Relaxed surfaces of La2Sr2Mg2TaSbO12 (P21)

Miller indices refer to the conventional cell with roughly a = 11.2 Å, b = 5.7 Å, c = 9.8 Å, beta = 125.2°. A slab's termination, or an adsorbate's site, needn't be the most stable one. Unless it was free, the lattice is the bulk crystal's, which may come from another functional.

A (21-1) slab (12 La, 12 Mg, 72 O, 6 Sb, 12 Sr and 6 Ta atoms), relaxed in r2SCAN with the first 40 atoms held:
120
Lattice="11.2819 0 0 0.0155 11.285 0 0 0 26.0526" pbc="T T F"
O 1.94 3.621 11.807
O 7.586 9.278 11.807
O 7.996 1.001 11.894
O 10.362 3.229 11.878
O 7.5 3.752 11.895
O 2.353 6.637 11.882
O 4.728 8.875 11.885
O 1.856 9.375 11.876
Sb 0.726 2.117 12.117
Ta 6.313 2.082 12.106
Mg 3.518 4.909 12.119
Mg 9.196 4.958 12.111
Sb 0.71 7.747 12.108
Ta 6.402 7.783 12.122
Mg 3.556 10.573 12.105
Mg 9.188 10.565 12.104
O 5.195 0.522 12.328
O 10.85 6.17 12.315
O 2.235 0.871 12.371
O 4.834 3.343 12.4
O 7.87 6.523 12.365
O 10.474 8.977 12.389
O 10.783 0.567 12.459
O 5.122 6.208 12.465
La 9.225 2.037 13.973
La 6.425 4.844 13.986
La 3.633 7.681 13.993
La 0.827 10.495 14.014
O 6.77 2.21 14.062
O 0.669 2.462 14.058
O 1.142 7.848 14.059
O 6.302 8.104 14.058
O 8.859 10.618 14.147
Sr 3.419 2.199 14.154
O 9.08 4.513 14.157
Sr 0.656 4.981 14.224
O 3.216 4.973 14.163
Sr 9.102 7.845 14.18
O 3.429 10.155 14.155
Sr 6.342 10.624 14.246
O 10.544 6.328 7.907
O 4.912 0.664 7.971
O 2.075 0.553 8.064
O 10.493 0.719 8.112
Mg 0.72 2.116 8.141
Mg 6.323 2.072 8.147
O 4.971 3.618 8.104
O 7.714 6.201 8.099
O 4.843 6.359 8.076
Mg 0.683 7.717 8.113
Mg 6.399 7.74 8.143
O 10.655 9.277 8.059
Sb 3.536 4.919 8.226
Sb 3.595 10.615 8.198
O 2.171 3.552 8.334
Ta 9.247 5.04 8.262
O 2.249 9.147 8.342
O 4.934 9.188 8.348
O 7.841 9.171 8.339
Ta 9.21 10.532 8.272
O 7.811 0.66 8.377
O 7.837 3.518 8.434
O 10.54 3.552 8.358
O 2.161 6.305 8.373
La 9.216 2.092 9.816
La 6.368 4.885 9.805
La 0.786 10.534 9.788
La 3.618 7.716 9.897
Sr 3.483 2.127 9.966
Sr 0.712 4.991 10.026
Sr 9.161 7.811 10.025
Sr 6.306 10.641 9.972
O 9.253 5.248 10.117
O 9.511 10.571 10.128
O 3.544 10.821 10.128
O 0.657 1.714 10.194
O 6.075 2.111 10.198
O 3.865 5.002 10.157
O 6.257 7.38 10.202
O 0.451 7.771 10.165
O 10.325 0.885 15.896
O 4.694 6.539 15.906
O 10.787 9.438 15.937
O 1.911 0.412 15.974
O 4.763 0.788 15.976
O 5.134 3.807 15.956
O 7.553 6.048 15.975
O 10.415 6.43 15.979
Mg 0.738 2.104 16.082
Mg 6.382 2.141 16.088
Ta 3.464 4.897 16.064
Sb 9.166 4.896 16.127
Mg 0.744 7.773 16.099
Mg 6.394 7.765 16.085
Ta 3.543 10.546 16.097
Sb 9.146 10.563 16.086
O 7.989 9.008 16.349
O 7.662 0.558 16.408
O 2.339 3.356 16.351
O 10.705 3.671 16.445
O 2.032 6.202 16.402
O 2.328 9.01 16.444
O 5.052 9.317 16.431
O 7.984 3.355 16.477
La 9.487 1.953 17.888
La 6.331 4.8 17.891
La 3.852 7.58 17.868
La 0.764 10.424 17.902
Sr 3.59 2.071 17.993
Sr 0.495 5.339 18.013
Sr 9.239 7.743 17.985
Sr 6.154 10.958 18.009
O 3.906 5.08 18.092
O 9.146 5.205 18.139
O 9.535 10.68 18.075
O 3.461 10.846 18.131
O 0.408 1.565 18.233
O 6.061 7.22 18.233
O 6.009 2.244 18.253
O 0.392 7.919 18.264

A (11-1) slab (12 La, 12 Mg, 72 O, 6 Sb, 12 Sr and 6 Ta atoms), relaxed in r2SCAN with the first 44 atoms held:
120
Lattice="9.7688 0 0 3.2785 10.7983 0 0 0 29.6172" pbc="T T F"
Sb 2.445 4.414 12.171
Sb 4.112 9.817 12.174
La 7.321 0.08 12.632
O 3.645 2.889 12.658
O 2.193 0.256 12.847
Sr 9.027 5.291 12.866
O 9.994 8.476 12.866
O 8.396 2.584 12.961
O 3.814 5.62 13.002
O 4.955 8.278 13.076
Mg 4.06 0.958 13.367
Mg 5.726 6.386 13.367
O 6.332 4.405 13.68
O 7.606 7.162 13.782
La 2.437 7.454 13.849
O 12.681 10.075 13.753
O 5.966 1.643 13.895
O 1.602 4.308 13.952
Sr 0.817 1.914 14.108
O 7.93 9.943 14.163
Ta 7.39 2.956 14.59
Ta 8.936 8.323 14.57
La 4.12 3.993 15.038
O 10.166 6.811 15.071
O 3.454 1.607 15.267
O 8.719 4.186 15.267
Sr 5.74 9.225 15.28
O 5.162 6.503 15.355
O 10.36 9.539 15.425
O 8.186 1.4 15.487
Mg 10.599 4.906 15.77
Mg 12.266 10.32 15.796
O 3.103 8.332 16.08
O 1.085 0.303 16.186
La 5.727 0.575 16.245
O 6.16 3.196 16.164
O 2.743 5.58 16.288
O 8.14 8.23 16.364
Sr 7.299 5.851 16.519
O 1.395 3.082 16.568
Sb 2.445 1.464 16.983
Sb 4.112 6.867 16.986
La 10.599 7.929 17.443
O 6.923 10.738 17.47
O 2.515 4.03 7.66
O 4.487 10.335 7.801
O 3.138 5.381 7.909
O 3.935 8.958 8.032
O 6.936 0.638 8.167
O 8.465 5.492 8.195
Sr 9.188 8.053 8.206
La 7.642 3.001 8.293
Mg 4.141 3.845 8.692
Mg 5.882 9.271 8.696
O 6.342 7.391 8.896
O 7.715 9.966 8.918
O 9.489 2.147 9.043
O 5.963 4.507 9.091
O 11.303 7.46 9.14
La 12.247 10.493 9.129
Sr 10.657 4.887 9.22
O 4.592 2.053 9.313
La 3.723 6.961 9.553
Ta 5.65 0.461 9.668
Ta 7.306 5.949 9.735
O 10.15 9.815 10.368
Sr 2.44 1.392 10.468
O 3.421 4.534 10.466
O 8.7 7.13 10.46
O 5.182 9.666 10.523
O 7.051 1.754 10.598
O 8.173 4.287 10.607
Mg 9.022 2.484 11.022
Mg 10.607 7.874 10.974
O 9.555 0.508 11.367
O 1.092 3.23 11.431
La 5.729 3.58 11.433
O 6.235 6.064 11.388
O 4.831 0.398 11.507
O 2.781 8.534 11.453
Sr 7.283 8.792 11.644
O 11.147 6.034 11.804
Sr 8.98 2.433 17.617
O 10.01 5.493 17.748
O 5.485 8.058 17.758
O 11.633 10.443 17.832
O 3.814 2.659 17.897
O 4.898 5.303 17.93
Mg 5.727 3.454 18.144
Mg 7.36 8.8 18.108
O 2.898 7.155 18.542
O 6.354 1.526 18.607
La 2.366 4.513 18.646
O 1.583 1.332 18.723
O 7.539 4.292 18.684
O 9.187 9.559 18.713
Sr 4.046 9.785 18.889
O 8.036 7.092 18.975
Ta 7.41 0.042 19.497
Ta 8.986 5.409 19.543
La 4.131 1.023 19.807
O 9.957 3.755 19.932
Sr 5.771 6.344 19.955
O 8.762 1.234 20.134
O 10.404 6.623 20.26
O 11.342 9.177 20.319
O 6.809 9.315 20.369
Mg 0.904 1.919 20.46
O 5.223 3.517 20.509
Mg 2.529 7.364 20.489
O 3.318 5.533 20.794
La 9.052 8.461 20.825
O 2.677 2.758 20.877
O 6.061 0.197 20.976
Sr 7.471 3.07 21.026
O 4.313 8.179 20.975
O 7.909 5.488 21.142
O 1.536 0.216 21.239
Sb 3.829 3.984 21.813
Sb 5.503 9.382 21.899

A (11-2) slab (12 La, 12 Mg, 72 O, 6 Sb, 12 Sr and 6 Ta atoms), relaxed in r2SCAN with the first 50 atoms held:
120
Lattice="11.2819 0 0 -2.7965 12.2844 0 0 0 27.3364" pbc="T T F"
O 2.235 8.691 11.482
O 7.999 9.187 11.483
O 3.492 2.879 11.578
Mg 3.541 0.82 11.704
Mg 9.172 0.82 11.695
O 1.904 5.177 11.827
O 0.617 11.014 11.766
O 7.658 4.696 12.056
La -1.985 11.228 12.064
O 4.763 5.336 12.192
Sr 3.53 11.032 12.243
O 6.047 11.128 12.214
O -0.959 5.28 12.339
Sb 6.356 9.221 12.616
Ta 0.767 9.216 12.654
O 10.783 0.768 13.03
O 5.195 0.886 12.956
La 9.28 7.371 12.982
Sr 3.467 7.226 13.184
O 6.789 7.345 13.16
O 2.235 0.924 13.306
O 7.996 1.417 13.324
O 0.666 7.404 13.408
Mg 6.341 5.326 13.517
O 0.621 3.252 13.597
Mg 0.738 5.346 13.563
O -0.907 9.695 13.662
La 9.248 3.494 13.881
O 4.839 9.228 13.877
O 6.04 3.352 14.047
O 1.951 9.864 14.038
Sr 3.479 3.294 14.069
O 7.502 9.818 14.148
Ta 6.313 1.458 14.425
Sb 0.726 1.455 14.46
O 2.392 5.423 14.789
La 6.428 11.914 14.807
O 7.945 5.287 14.861
Sr 0.622 11.775 15.006
O 3.973 11.868 14.995
O -0.588 5.456 15.144
O 5.176 5.952 15.145
O -2.128 11.928 15.241
O 9.076 7.778 15.428
Mg -2.079 9.869 15.366
Mg 3.552 9.869 15.358
O 10.362 1.941 15.489
O 4.834 1.46 15.719
La 6.474 7.993 15.726
O 1.94 2.101 15.854
O 5.762 1.331 7.771
O 0.236 1.511 7.942
O 5.361 12.098 8.043
O -0.181 12.158 8.054
Sr 9.249 2.04 8.598
La 3.74 2.1 8.649
O 1.582 8.381 8.843
Sb 0.888 0.064 8.927
Ta 6.551 0.129 8.964
O -1.933 10.381 9.273
O 2.276 3.926 9.433
O 7.994 4.004 9.381
La 0.879 10.4 9.408
O 3.465 10.529 9.44
Sr 6.339 10.535 9.592
O 5.045 4.066 9.651
O -0.461 4.647 9.713
Mg 3.407 8.49 9.913
O 3.499 6.512 9.998
O 10.543 0.109 10.141
O 4.79 0.515 10.06
La 0.925 6.563 10.076
Mg 9.194 8.556 10.078
O 8.775 6.668 10.295
O 7.558 0.845 10.406
Sr 6.241 6.23 10.387
O 1.835 0.775 10.481
Ta 9.131 4.714 10.655
Sb 3.549 4.676 10.751
O 5.293 8.685 10.981
O -0.455 8.56 11.098
La 0.746 2.979 11.154
O 9.609 2.801 11.281
Sr 6.29 2.764 11.363
Sr 0.674 7.746 15.78
O 3.22 7.878 15.924
O 7.539 2.033 15.987
Sb 3.502 5.923 16.335
Ta 9.201 5.907 16.349
La 6.373 3.983 16.649
O 5.174 9.799 16.64
O -0.41 9.911 16.595
O 3.862 4.042 16.693
Sr 0.645 3.902 16.851
O 7.78 9.899 16.894
O 9.102 4.14 17.02
O 2.4 10.472 17.063
Mg 3.758 2.098 17.208
Mg 9.438 2.131 17.229
O 8.992 0.078 17.27
O 7.5 6.345 17.392
La 6.426 0.336 17.545
O 1.879 6.036 17.499
O 3.42 0.122 17.777
O -0.962 6.788 17.756
O 4.592 6.54 17.883
Sr 0.638 0.24 18.075
O 5.623 2.362 18.131
Ta 0.582 10.503 18.053
Sb 6.334 10.574 18.171
O -0.229 2.32 18.28
La 3.655 8.816 18.321
Mg 0.705 6.948 18.64
Mg 6.239 6.807 18.69
O 1.309 8.747 18.813
Sr 8.914 8.905 18.781
O 6.261 8.643 18.924
O 4.577 10.884 19.022
O -0.715 10.532 19.343
O 7.708 11.003 19.383
